Relaxed structures: R-3m RbSmS2(10-14) on P-3m1 Tm2O2S(0001)

4 cells of RbSmS2(10-14) on 12 of Tm2O2S(0001), with [12-3-1] along [5-4-10]; the film is strained by −0.9% and −3.4% in the plane and +1.0% along its normal. The learned potential PET-MAD placed the film on the substrate, for up to three pairs of terminations. DFT then relaxed up to 6 Å on each side of the interface, with the rest of the substrate held and the rest of the film rigid, and the same atoms of each slab alone.

The interface (72 O, 24 Rb, 84 S, 24 Sm and 72 Tm atoms), relaxed in r2SCAN+rVV10:
276
Lattice="-1.8527 9.627 0 -14.8217 0 0 0 0 50.4" pbc="T T F"
O -14.822 2.14 7.115
O -11.117 2.14 7.115
O -7.411 2.14 7.115
O -3.706 2.14 7.115
O -12.97 5.349 7.115
O -9.264 5.349 7.115
O -5.559 5.349 7.115
O -1.853 5.349 7.115
O -14.822 8.558 7.115
O -11.117 8.558 7.115
O -7.411 8.558 7.115
O -3.706 8.558 7.115
Tm -12.971 1.07 7.737
Tm -9.265 1.07 7.737
Tm -5.56 1.07 7.737
Tm -1.854 1.07 7.737
Tm -14.823 4.279 7.737
Tm -11.118 4.279 7.737
Tm -7.412 4.279 7.737
Tm -3.707 4.279 7.737
Tm -12.971 7.488 7.737
Tm -9.265 7.488 7.737
Tm -5.56 7.488 7.737
Tm -1.854 7.488 7.737
S -11.117 0.001 9.636
S -7.412 0.001 9.636
S -3.707 0.001 9.636
S -0.001 0.001 9.636
S -12.97 3.21 9.636
S -9.265 3.21 9.636
S -5.559 3.21 9.636
S -1.854 3.21 9.636
S -14.823 6.419 9.636
S -11.117 6.419 9.636
S -7.412 6.419 9.636
S -3.707 6.419 9.636
Tm -14.824 2.139 11.525
Tm -11.119 2.139 11.525
Tm -7.413 2.139 11.525
Tm -3.708 2.139 11.525
Tm -12.971 5.348 11.525
Tm -9.266 5.348 11.525
Tm -5.56 5.348 11.525
Tm -1.855 5.348 11.525
Tm -14.824 8.557 11.525
Tm -11.119 8.557 11.525
Tm -7.413 8.557 11.525
Tm -3.708 8.557 11.525
O -12.969 1.07 12.145
O -9.264 1.07 12.145
O -5.558 1.07 12.145
O -1.853 1.07 12.145
O -14.822 4.279 12.145
O -11.116 4.279 12.145
O -7.411 4.279 12.145
O -3.705 4.279 12.145
O -12.969 7.488 12.145
O -9.264 7.488 12.145
O -5.558 7.488 12.145
O -1.853 7.488 12.145
O -14.822 2.139 13.818
O -11.116 2.139 13.818
O -7.411 2.139 13.818
O -3.705 2.139 13.818
O -12.969 5.348 13.818
O -9.264 5.348 13.818
O -5.558 5.348 13.818
O -1.853 5.348 13.818
O -14.822 8.557 13.818
O -11.116 8.557 13.818
O -7.411 8.557 13.818
O -3.705 8.557 13.818
Tm -12.969 1.07 14.383
Tm -9.264 1.07 14.383
Tm -5.558 1.07 14.383
Tm -1.853 1.07 14.383
Tm -14.822 4.279 14.383
Tm -11.116 4.279 14.383
Tm -7.411 4.279 14.383
Tm -3.705 4.279 14.383
Tm -12.969 7.488 14.383
Tm -9.264 7.488 14.383
Tm -5.558 7.488 14.383
Tm -1.853 7.488 14.383
S -11.116 0 16.219
S -7.411 0 16.219
S -3.705 0 16.219
S 0 0 16.219
S -12.969 3.209 16.219
S -9.264 3.209 16.219
S -5.558 3.209 16.219
S -1.853 3.209 16.219
S -14.822 6.418 16.219
S -11.116 6.418 16.219
S -7.411 6.418 16.219
S -3.705 6.418 16.219
Tm -14.822 2.139 18.054
Tm -11.116 2.139 18.054
Tm -7.411 2.139 18.054
Tm -3.705 2.139 18.054
Tm -12.969 5.348 18.054
Tm -9.264 5.348 18.054
Tm -5.558 5.348 18.054
Tm -1.853 5.348 18.054
Tm -14.822 8.557 18.054
Tm -11.116 8.557 18.054
Tm -7.411 8.557 18.054
Tm -3.705 8.557 18.054
O -12.969 1.07 18.619
O -9.264 1.07 18.619
O -5.558 1.07 18.619
O -1.853 1.07 18.619
O -14.822 4.279 18.619
O -11.116 4.279 18.619
O -7.411 4.279 18.619
O -3.705 4.279 18.619
O -12.969 7.488 18.619
O -9.264 7.488 18.619
O -5.558 7.488 18.619
O -1.853 7.488 18.619
O -14.807 2.148 20.276
O -11.088 2.148 20.306
O -3.727 2.138 20.283
O -7.429 2.157 20.304
O -12.947 5.341 20.291
O -9.265 5.339 20.306
O -5.581 5.338 20.279
O -1.856 5.35 20.281
O -3.701 8.55 20.286
O -14.803 8.557 20.271
O -11.126 8.557 20.311
O -7.424 8.557 20.268
Tm -12.944 1.081 20.833
Tm -1.856 1.066 20.817
Tm -14.808 4.286 20.839
Tm -3.732 4.277 20.83
Tm -5.586 7.481 20.84
Tm -1.833 7.486 20.833
Tm -9.253 1.069 20.881
Tm -5.581 1.067 20.85
Tm -11.101 4.273 20.876
Tm -7.418 4.291 20.895
Tm -12.969 7.482 20.859
Tm -9.251 7.479 20.868
S -14.699 0.053 22.59
S -1.877 3.196 22.563
S -3.774 6.391 22.628
S -9.248 9.572 22.635
S -5.617 9.608 22.633
S -14.768 6.42 22.66
S -7.389 6.453 22.733
S -11.219 0.014 22.751
S -12.917 3.199 22.752
S -5.611 3.259 22.786
S -11.115 6.329 22.754
S -9.243 3.257 22.858
Tm -3.584 8.666 24.14
Tm -1.848 5.317 24.27
Tm -7.399 1.894 24.441
Tm -3.709 2.116 24.395
Tm -14.898 2.191 24.377
Tm -11.223 8.486 24.373
Tm -12.991 5.261 24.642
Tm -11.065 2.019 24.731
Tm -9.155 5.587 24.743
O -1.956 7.388 24.838
Tm -14.943 8.494 24.765
O -1.847 1.064 24.895
Tm -7.3 8.415 24.867
O -9.205 0.887 25.006
O -14.914 4.283 25.047
Tm -5.245 5.669 24.96
O -3.535 4.188 25.088
O -9.395 7.708 25.118
O -5.518 1.04 25.166
O -13.044 7.398 25.188
O -13.251 1.108 25.321
O -11.108 4.21 25.404
O -5.069 7.825 25.375
O -7.245 6.233 25.619
S -7.941 3.482 26.66
S -10.99 1.149 27.481
S -16.032 8.245 27.533
Rb -7.998 0.075 27.622
Sm -4.092 8.425 27.629
Sm -13.72 1.267 27.715
Rb -4.834 2.396 27.749
Sm -10.654 3.836 27.712
Rb -1.537 4.794 27.68
S -4.614 5.671 27.666
Sm -7.298 6.045 27.867
S -6.846 8.771 27.94
S -1.686 1.562 27.998
S -13.325 4.111 27.989
S -10.008 6.46 28.034
Rb -13.025 7.424 27.978
S -4.044 8.423 30.469
S -13.725 1.242 30.576
S -10.491 3.653 30.557
S -7.265 6.004 30.681
Rb -10.693 0.394 30.786
Sm -1.653 1.546 30.771
Rb -7.462 2.736 30.819
Sm -13.253 3.976 30.81
Sm -10.008 6.378 30.846
Rb -15.805 7.582 30.786
Sm -6.76 8.774 30.811
Rb -4.193 5.171 30.85
S -4.416 1.886 31.028
S -1.165 4.301 31.036
S -9.501 9.134 31.022
S -12.742 6.728 31.088
S -1.666 1.521 33.642
S -13.246 3.928 33.642
S -10.004 6.335 33.642
S -6.761 8.741 33.642
Rb -13.395 0.673 33.867
Sm -4.361 1.879 33.866
Rb -10.153 3.08 33.867
Sm -1.118 4.286 33.866
Rb -6.911 5.486 33.867
Sm -12.698 6.693 33.866
Rb -3.668 7.893 33.867
Sm -9.456 9.1 33.866
S -7.058 2.233 34.091
S -3.816 4.64 34.091
S -15.395 7.047 34.091
S -12.153 9.454 34.091
S -4.364 1.843 36.711
S -1.121 4.249 36.711
S -12.701 6.656 36.711
S -9.459 9.063 36.711
Rb -1.27 0.994 36.936
Sm -7.058 2.201 36.935
Rb -12.85 3.401 36.936
Sm -3.816 4.607 36.935
Rb -9.608 5.808 36.936
Sm -15.395 7.014 36.935
Rb -6.365 8.215 36.936
Sm -12.153 9.421 36.935
S -12.998 0.148 37.16
S -9.755 2.555 37.16
S -6.513 4.962 37.16
S -3.271 7.369 37.16
S -7.021 2.179 39.708
S -3.779 4.586 39.708
S -15.358 6.993 39.708
S -12.116 9.399 39.708
Sm -12.956 0.053 39.937
Sm -9.714 2.459 39.937
Sm -6.472 4.866 39.937
Sm -3.23 7.273 39.937
Rb -3.966 1.309 39.956
Rb -0.724 3.715 39.956
Rb -12.303 6.122 39.956
Rb -9.061 8.529 39.956
S -0.872 0.381 40.065
S -12.452 2.787 40.065
S -9.209 5.194 40.065
S -5.967 7.601 40.065
S -12.996 0.108 42.7
Sm -0.91 0.45 42.705
S -9.754 2.515 42.7
Sm -12.49 2.857 42.705
S -6.512 4.921 42.7
Sm -9.247 5.263 42.705
S -3.269 7.328 42.7
Sm -6.005 7.67 42.705
S -3.546 0.63 43.154
Rb -6.667 1.597 43.203
S -15.126 3.037 43.154
Rb -3.425 4.003 43.203
S -11.883 5.443 43.154
Rb -15.004 6.41 43.203
S -8.641 7.85 43.154
Rb -11.762 8.817 43.203

The strained slab of R-3m RbSmS2(10-14) alone (24 Rb, 48 S and 24 Sm atoms), relaxed in r2SCAN+rVV10:
96
Lattice="-1.8527 9.627 0 -14.8217 0 0 0 0 28.8" pbc="T T F"
Rb -4.687 2.317 6.496
Rb -1.444 4.723 6.496
Rb -13.024 7.13 6.496
Rb -9.782 9.537 6.496
S -11.012 0.83 6.55
S -7.77 3.237 6.55
S -4.527 5.643 6.55
S -16.107 8.05 6.55
Sm -13.682 1.059 6.978
S -1.627 1.435 6.984
Sm -10.44 3.466 6.978
S -13.206 3.842 6.984
Sm -7.197 5.872 6.978
S -9.964 6.248 6.984
Sm -3.955 8.279 6.978
S -6.722 8.655 6.984
S -13.721 1.124 9.669
S -10.479 3.53 9.669
S -7.236 5.937 9.669
S -3.994 8.344 9.669
Rb -10.658 0.235 9.806
Sm -1.665 1.499 9.796
Rb -7.416 2.642 9.806
Sm -13.245 3.906 9.796
Rb -4.174 5.049 9.806
Sm -10.002 6.313 9.796
Rb -15.753 7.456 9.806
Sm -6.76 8.719 9.796
S -4.386 1.81 10.02
S -1.144 4.217 10.02
S -12.723 6.623 10.02
S -9.481 9.03 10.02
S -1.634 1.412 12.64
S -13.214 3.819 12.64
S -9.972 6.226 12.64
S -6.729 8.633 12.64
Rb -13.363 0.564 12.865
Sm -4.329 1.771 12.864
Rb -10.121 2.971 12.865
Sm -1.086 4.177 12.864
Rb -6.878 5.378 12.865
Sm -12.666 6.584 12.864
Rb -3.636 7.784 12.865
Sm -9.424 8.991 12.864
S -7.026 2.125 13.089
S -3.784 4.532 13.089
S -15.363 6.938 13.089
S -12.121 9.345 13.089
S -4.332 1.734 15.709
S -1.089 4.141 15.709
S -12.669 6.547 15.709
S -9.427 8.954 15.709
Rb -1.238 0.886 15.934
Sm -7.026 2.092 15.933
Rb -12.818 3.292 15.934
Sm -3.783 4.499 15.933
Rb -9.576 5.699 15.934
Sm -15.363 6.906 15.933
Rb -6.333 8.106 15.934
Sm -12.121 9.312 15.933
S -12.966 0.04 16.158
S -9.723 2.446 16.158
S -6.481 4.853 16.158
S -3.239 7.26 16.158
S -6.989 2.07 18.706
S -3.747 4.477 18.706
S -15.326 6.884 18.706
S -12.084 9.291 18.706
Sm -9.682 2.351 18.934
Sm -6.44 4.757 18.934
Sm -3.198 7.164 18.934
Sm -14.777 9.571 18.934
Rb -3.934 1.2 18.954
Rb -15.513 3.607 18.954
Rb -12.271 6.013 18.954
Rb -9.029 8.42 18.954
S -0.84 0.272 19.063
S -12.419 2.679 19.063
S -9.177 5.085 19.063
S -5.935 7.492 19.063
S -12.964 -0.001 21.698
Sm -0.878 0.341 21.703
S -9.722 2.406 21.698
Sm -12.458 2.748 21.703
S -6.48 4.813 21.698
Sm -9.215 5.154 21.703
S -3.237 7.22 21.698
Sm -5.973 7.561 21.703
S -3.514 0.521 22.152
Rb -6.635 1.488 22.201
S -15.094 2.928 22.152
Rb -3.393 3.895 22.201
S -11.851 5.335 22.152
Rb -14.972 6.301 22.201
S -8.609 7.742 22.152
Rb -11.73 8.708 22.201
